Relaxed surfaces of NiMgTi4O10 (Pmma)

Miller indices refer to the conventional cell with roughly a = 10.0 Å, b = 3.7 Å, c = 9.7 Å. A slab's termination, or an adsorbate's site, needn't be the most stable one. Unless it was free, the lattice is the bulk crystal's, which may come from another functional.

A (011) slab with OH added as an adsorbate (1 H, 6 Mg, 6 Ni, 61 O and 24 Ti atoms, net moment 1 μB), relaxed in r2SCAN with the first 48 atoms held:
98
Lattice="9.9654 0 0 0 10.3474 0 0 0 23.9126" pbc="T T F"
O 5.502 4.024 6.151
O 9.446 4.024 6.151
O 2.491 8.187 6.208
O 5.505 9.2 6.179
O 9.443 9.2 6.179
O 2.491 3.204 6.391
Mg 7.474 8.269 6.547
Ni 7.474 3.045 6.59
O 6.09 1.708 6.813
O 8.858 1.708 6.813
O 6.089 6.858 6.773
O 8.86 6.858 6.773
Ti 0.747 7.834 6.839
Ti 4.236 7.834 6.839
Ti 0.715 2.687 6.863
Ti 4.268 2.687 6.863
O 1.116 0.936 7.385
O 3.866 0.936 7.385
O 1.102 6.097 7.414
O 3.88 6.097 7.414
Ti 5.619 0.116 7.525
Ti 9.329 0.116 7.525
Ti 5.629 5.289 7.505
Ti 9.319 5.289 7.505
O 7.474 4.493 7.926
O 7.474 9.75 7.925
Mg 2.491 4.823 7.965
Ni 2.491 10.084 8.006
O 0.732 3.647 8.384
O 4.251 3.647 8.384
O 0.827 8.817 8.36
O 4.156 8.817 8.36
O 5.548 0.348 9.561
O 9.401 0.348 9.561
O 5.591 5.55 9.551
O 9.357 5.55 9.551
Ni 7.474 4.447 9.928
Mg 7.474 9.643 9.931
O 2.491 4.727 10.024
O 2.491 9.969 9.993
Ti 0.682 9.149 10.346
Ti 4.301 9.149 10.346
O 6.105 3.124 10.426
O 8.843 3.124 10.426
Ti 0.674 3.967 10.354
Ti 4.309 3.967 10.354
O 6.097 8.288 10.417
O 8.851 8.288 10.417
O 1.125 2.335 10.985
O 3.855 2.337 10.991
O 1.113 7.516 10.993
O 3.868 7.521 10.988
Ti 5.657 1.499 11.053
Ti 9.293 1.495 11.057
Ti 5.67 6.654 11.064
Ti 9.289 6.661 11.068
O 7.471 0.727 11.371
O 7.471 5.839 11.423
Ni 2.482 1.019 11.526
Mg 2.492 6.165 11.481
O 4.428 5.118 11.839
O 0.573 5.103 11.853
O 0.652 10.263 11.864
O 4.326 10.26 11.88
O 5.728 1.799 12.998
O 9.216 1.794 13.005
O 9.148 6.965 13.043
O 5.784 6.982 13.058
Mg 7.473 0.607 13.424
Ni 7.496 5.728 13.417
O 2.518 6.04 13.484
O 2.46 1.014 13.612
Ti 0.602 0.153 13.934
Ti 4.338 0.15 13.909
Ti 0.647 5.273 13.889
Ti 4.362 5.372 13.87
O 8.845 9.633 13.903
O 6.114 4.535 14.01
O 6.079 9.695 13.998
O 8.864 4.526 14.058
Ti 9.241 2.729 14.545
Ti 5.73 2.775 14.506
O 1.123 3.635 14.521
O 3.906 3.738 14.538
Ti 9.23 7.942 14.563
Ti 5.734 7.961 14.584
O 3.86 8.94 14.639
O 1.071 8.928 14.681
Mg 2.469 7.517 14.875
O 7.457 2.238 14.997
Ni 2.618 2.441 14.989
O 0.551 6.555 15.214
O 4.467 6.601 15.242
O 7.474 7.591 15.195
O 0.267 1.315 15.291
O 4.55 1.421 15.256
O 2.464 2.392 16.771
H 3.286 2.044 17.144

A (011) slab with OH added as an adsorbate (1 H, 6 Mg, 6 Ni, 61 O and 24 Ti atoms, net moment 0.4 μB), relaxed in r2SCAN with the first 48 atoms held:
98
Lattice="9.9654 0 0 0 10.3474 0 0 0 23.9126" pbc="T T F"
O 5.502 4.024 6.151
O 9.446 4.024 6.151
O 2.491 8.187 6.208
O 5.505 9.2 6.179
O 9.443 9.2 6.179
O 2.491 3.204 6.391
Mg 7.474 8.269 6.547
Ni 7.474 3.045 6.59
O 6.09 1.708 6.813
O 8.858 1.708 6.813
O 6.089 6.858 6.773
O 8.86 6.858 6.773
Ti 0.747 7.834 6.839
Ti 4.236 7.834 6.839
Ti 0.715 2.687 6.863
Ti 4.268 2.687 6.863
O 1.116 0.936 7.385
O 3.866 0.936 7.385
O 1.102 6.097 7.414
O 3.88 6.097 7.414
Ti 5.619 0.116 7.525
Ti 9.329 0.116 7.525
Ti 5.629 5.289 7.505
Ti 9.319 5.289 7.505
O 7.474 4.493 7.926
O 7.474 9.75 7.925
Mg 2.491 4.823 7.965
Ni 2.491 10.084 8.006
O 0.732 3.647 8.384
O 4.251 3.647 8.384
O 0.827 8.817 8.36
O 4.156 8.817 8.36
O 5.548 0.348 9.561
O 9.401 0.348 9.561
O 5.591 5.55 9.551
O 9.357 5.55 9.551
Ni 7.474 4.447 9.928
Mg 7.474 9.643 9.931
O 2.491 4.727 10.024
O 2.491 9.969 9.993
Ti 0.682 9.149 10.346
Ti 4.301 9.149 10.346
O 6.105 3.124 10.426
O 8.843 3.124 10.426
Ti 0.674 3.967 10.354
Ti 4.309 3.967 10.354
O 6.097 8.288 10.417
O 8.851 8.288 10.417
O 1.14 2.32 10.948
O 3.838 2.333 10.974
O 1.116 7.517 10.987
O 3.866 7.511 10.983
Ti 9.27 1.483 11.067
Ti 5.652 6.668 11.068
Ti 9.291 6.663 11.074
Ti 5.663 1.504 11.17
O 7.499 0.727 11.389
Ni 2.491 1.039 11.442
O 7.477 5.815 11.397
Mg 2.487 6.163 11.479
O 0.567 5.1 11.841
O 4.406 5.117 11.832
O 0.636 10.258 11.837
O 4.329 10.258 11.836
O 5.686 1.726 13.043
O 9.297 1.795 13
O 5.829 6.975 13.026
O 9.128 6.971 13.034
O 2.482 0.938 13.402
Ni 7.469 5.691 13.395
Mg 7.457 0.676 13.478
O 2.474 6.058 13.471
Ti 4.348 5.297 13.847
Ti 0.637 0.137 13.896
Ti 4.415 0.199 13.875
Ti 0.65 5.332 13.896
O 6.087 4.489 14.004
O 8.854 4.497 13.993
O 6.121 9.692 14.039
O 8.863 9.696 13.969
Ti 9.256 2.754 14.532
O 3.812 3.726 14.472
O 3.91 8.915 14.547
O 1.12 3.75 14.616
Ti 5.708 7.948 14.556
Ti 9.205 7.954 14.564
O 1.109 8.923 14.628
Ni 2.482 2.369 14.744
Mg 2.52 7.537 14.838
Ti 5.694 2.88 14.906
O 7.543 2.181 14.951
O 0.576 1.412 15.23
O 4.351 1.413 15.235
O 0.499 6.59 15.229
O 4.466 6.567 15.218
O 7.479 7.569 15.178
O 5.715 3.508 16.601
H 5.62 4.434 16.842

A (011) slab (6 Mg, 6 Ni, 60 O and 24 Ti atoms), relaxed in r2SCAN with the first 48 atoms held:
96
Lattice="9.9654 0 0 0 10.3474 0 0 0 23.9126" pbc="T T F"
O 5.502 4.024 6.151
O 9.446 4.024 6.151
O 2.491 8.187 6.208
O 5.505 9.2 6.179
O 9.443 9.2 6.179
O 2.491 3.204 6.391
Mg 7.474 8.269 6.547
Ni 7.474 3.045 6.59
O 6.09 1.708 6.813
O 8.858 1.708 6.813
O 6.089 6.858 6.773
O 8.86 6.858 6.773
Ti 0.747 7.834 6.839
Ti 4.236 7.834 6.839
Ti 0.715 2.687 6.863
Ti 4.268 2.687 6.863
O 1.116 0.936 7.385
O 3.866 0.936 7.385
O 1.102 6.097 7.414
O 3.88 6.097 7.414
Ti 5.619 0.116 7.525
Ti 9.329 0.116 7.525
Ti 5.629 5.289 7.505
Ti 9.319 5.289 7.505
O 7.474 4.493 7.926
O 7.474 9.75 7.925
Mg 2.491 4.823 7.965
Ni 2.491 10.084 8.006
O 0.732 3.647 8.384
O 4.251 3.647 8.384
O 0.827 8.817 8.36
O 4.156 8.817 8.36
O 5.548 0.348 9.561
O 9.401 0.348 9.561
O 5.591 5.55 9.551
O 9.357 5.55 9.551
Ni 7.474 4.447 9.928
Mg 7.474 9.643 9.931
O 2.491 4.727 10.024
O 2.491 9.969 9.993
Ti 0.682 9.149 10.346
Ti 4.301 9.149 10.346
O 6.105 3.124 10.426
O 8.843 3.124 10.426
Ti 0.674 3.967 10.354
Ti 4.309 3.967 10.354
O 6.097 8.288 10.417
O 8.851 8.288 10.417
O 1.123 2.336 10.986
O 3.86 2.336 10.986
O 1.114 7.52 10.996
O 3.87 7.52 10.998
Ti 5.656 1.493 11.06
Ti 9.292 1.494 11.06
Ti 5.664 6.66 11.067
Ti 9.283 6.659 11.067
O 7.474 0.734 11.389
O 7.474 5.839 11.421
Ni 2.491 1.014 11.486
Mg 2.491 6.165 11.483
O 0.565 5.113 11.853
O 4.417 5.113 11.853
O 0.61 10.259 11.863
O 4.374 10.257 11.862
O 5.711 1.812 13.032
O 9.234 1.813 13.029
O 5.812 6.992 13.053
O 9.139 6.99 13.054
Mg 7.474 0.637 13.449
Ni 7.475 5.725 13.408
O 2.493 0.968 13.488
O 2.491 6.058 13.488
Ti 0.645 0.17 13.909
Ti 4.337 0.173 13.909
Ti 0.637 5.345 13.887
Ti 4.348 5.343 13.889
O 6.1 4.523 14.028
O 8.849 4.524 14.028
O 6.086 9.71 14
O 8.864 9.71 14
Ti 9.251 2.774 14.549
Ti 5.698 2.773 14.552
O 1.107 3.752 14.598
O 3.876 3.753 14.603
Ti 5.731 7.975 14.573
Ti 9.218 7.973 14.575
O 1.106 8.949 14.642
O 3.879 8.949 14.64
Ni 2.49 2.415 14.823
Mg 2.492 7.538 14.866
O 7.474 2.256 15.022
O 0.522 6.607 15.235
O 4.462 6.607 15.234
O 7.475 7.62 15.206
O 0.519 1.436 15.262
O 4.465 1.436 15.265

A (011) slab (6 Mg, 6 Ni, 60 O and 24 Ti atoms), relaxed in HSE06+D4 with the first 48 atoms held:
96
Lattice="9.9654 0 0 0 10.3474 0 0 0 23.9126" pbc="T T F"
O 5.502 4.024 6.151
O 9.446 4.024 6.151
O 2.491 8.187 6.208
O 5.505 9.2 6.179
O 9.443 9.2 6.179
O 2.491 3.204 6.391
Mg 7.474 8.269 6.547
Ni 7.474 3.045 6.59
O 6.09 1.708 6.813
O 8.858 1.708 6.813
O 6.089 6.858 6.773
O 8.86 6.858 6.773
Ti 0.747 7.834 6.839
Ti 4.236 7.834 6.839
Ti 0.715 2.687 6.863
Ti 4.268 2.687 6.863
O 1.116 0.936 7.385
O 3.866 0.936 7.385
O 1.102 6.097 7.414
O 3.88 6.097 7.414
Ti 5.619 0.116 7.525
Ti 9.329 0.116 7.525
Ti 5.629 5.289 7.505
Ti 9.319 5.289 7.505
O 7.474 4.493 7.926
O 7.474 9.75 7.925
Mg 2.491 4.823 7.965
Ni 2.491 10.084 8.006
O 0.732 3.647 8.384
O 4.251 3.647 8.384
O 0.827 8.817 8.36
O 4.156 8.817 8.36
O 5.548 0.348 9.561
O 9.401 0.348 9.561
O 5.591 5.55 9.551
O 9.357 5.55 9.551
Ni 7.474 4.447 9.928
Mg 7.474 9.643 9.931
O 2.491 4.727 10.024
O 2.491 9.969 9.993
Ti 0.682 9.149 10.346
Ti 4.301 9.149 10.346
O 6.105 3.124 10.426
O 8.843 3.124 10.426
Ti 0.674 3.967 10.354
Ti 4.309 3.967 10.354
O 6.097 8.288 10.417
O 8.851 8.288 10.417
Ti 5.663 1.504 11.034
Ti 9.285 1.504 11.034
O 1.106 2.348 10.971
O 3.876 2.348 10.971
Ti 5.669 6.668 11.041
Ti 9.28 6.668 11.041
O 1.107 7.528 10.974
O 3.875 7.528 10.974
O 7.474 0.747 11.353
O 7.474 5.879 11.389
Mg 2.491 6.184 11.447
Ni 2.491 1.022 11.463
O 0.563 5.115 11.824
O 4.42 5.115 11.824
O 0.597 10.258 11.839
O 4.386 10.258 11.839
O 5.723 1.806 12.981
O 9.225 1.806 12.981
O 5.787 6.989 13.009
O 9.161 6.989 13.009
Mg 7.474 0.613 13.403
Ni 7.474 5.715 13.367
O 2.491 6.042 13.446
O 2.491 0.936 13.473
Ti 0.634 5.337 13.842
Ti 4.349 5.337 13.842
Ti 0.639 0.159 13.862
Ti 4.344 0.159 13.862
O 6.082 9.696 13.947
O 8.866 9.696 13.947
O 6.087 4.515 13.975
O 8.861 4.515 13.975
Ti 5.703 2.768 14.485
Ti 9.245 2.768 14.485
O 1.093 3.744 14.534
O 3.89 3.744 14.534
Ti 5.728 7.97 14.511
Ti 9.22 7.97 14.511
O 1.095 8.94 14.577
O 3.888 8.94 14.577
Ni 2.491 2.42 14.757
Mg 2.491 7.544 14.786
O 7.474 2.267 14.952
O 7.474 7.611 15.115
O 0.483 1.427 15.194
O 4.5 1.427 15.194
O 0.516 6.6 15.168
O 4.467 6.6 15.168

A (011) slab with OH added as an adsorbate (1 H, 6 Mg, 6 Ni, 61 O and 24 Ti atoms, net moment 1 μB), relaxed in HSE06+D4 with the first 48 atoms held:
98
Lattice="9.9654 0 0 0 10.3474 0 0 0 23.9126" pbc="T T F"
O 5.502 4.024 6.151
O 9.446 4.024 6.151
O 2.491 8.187 6.208
O 5.505 9.2 6.179
O 9.443 9.2 6.179
O 2.491 3.204 6.391
Mg 7.474 8.269 6.547
Ni 7.474 3.045 6.59
O 6.09 1.708 6.813
O 8.858 1.708 6.813
O 6.089 6.858 6.773
O 8.86 6.858 6.773
Ti 0.747 7.834 6.839
Ti 4.236 7.834 6.839
Ti 0.715 2.687 6.863
Ti 4.268 2.687 6.863
O 1.116 0.936 7.385
O 3.866 0.936 7.385
O 1.102 6.097 7.414
O 3.88 6.097 7.414
Ti 5.619 0.116 7.525
Ti 9.329 0.116 7.525
Ti 5.629 5.289 7.505
Ti 9.319 5.289 7.505
O 7.474 4.493 7.926
O 7.474 9.75 7.925
Mg 2.491 4.823 7.965
Ni 2.491 10.084 8.006
O 0.732 3.647 8.384
O 4.251 3.647 8.384
O 0.827 8.817 8.36
O 4.156 8.817 8.36
O 5.548 0.348 9.561
O 9.401 0.348 9.561
O 5.591 5.55 9.551
O 9.357 5.55 9.551
Ni 7.474 4.447 9.928
Mg 7.474 9.643 9.931
O 2.491 4.727 10.024
O 2.491 9.969 9.993
Ti 0.682 9.149 10.346
Ti 4.301 9.149 10.346
O 6.105 3.124 10.426
O 8.843 3.124 10.426
Ti 0.674 3.967 10.354
Ti 4.309 3.967 10.354
O 6.097 8.288 10.417
O 8.851 8.288 10.417
O 1.148 2.311 10.916
O 3.831 2.325 10.948
Ti 9.256 1.497 11.036
Ti 5.67 6.671 11.041
Ti 9.275 6.667 11.047
O 1.108 7.533 10.971
O 3.873 7.53 10.969
Ti 5.681 1.514 11.133
O 7.497 0.746 11.353
Ni 2.49 1.047 11.395
O 7.475 5.877 11.381
Mg 2.486 6.187 11.444
O 0.568 5.095 11.809
O 4.408 5.116 11.8
O 0.654 10.28 11.798
O 4.312 10.284 11.796
O 9.307 1.793 12.942
O 5.687 1.723 12.994
O 5.788 6.977 12.991
O 9.164 6.974 12.996
O 2.479 0.912 13.294
Mg 7.456 0.668 13.436
Ni 7.47 5.692 13.366
O 2.473 6.056 13.43
Ti 0.624 0.134 13.84
Ti 4.422 0.194 13.818
Ti 4.351 5.312 13.806
O 8.867 4.49 13.929
Ti 0.645 5.337 13.859
O 8.871 9.695 13.894
O 6.074 4.491 13.958
O 6.11 9.689 13.961
O 3.831 3.74 14.409
Ti 9.254 2.76 14.46
Ti 5.702 7.956 14.497
Ti 9.208 7.959 14.502
O 3.917 8.92 14.484
O 1.101 3.763 14.569
O 1.097 8.923 14.558
Ni 2.481 2.391 14.69
Ti 5.68 2.884 14.817
Mg 2.52 7.557 14.761
O 7.554 2.197 14.86
O 0.566 1.405 15.146
O 4.344 1.408 15.145
O 7.479 7.601 15.099
O 0.483 6.596 15.173
O 4.47 6.581 15.159
O 5.718 3.446 16.522
H 5.7 4.36 16.81
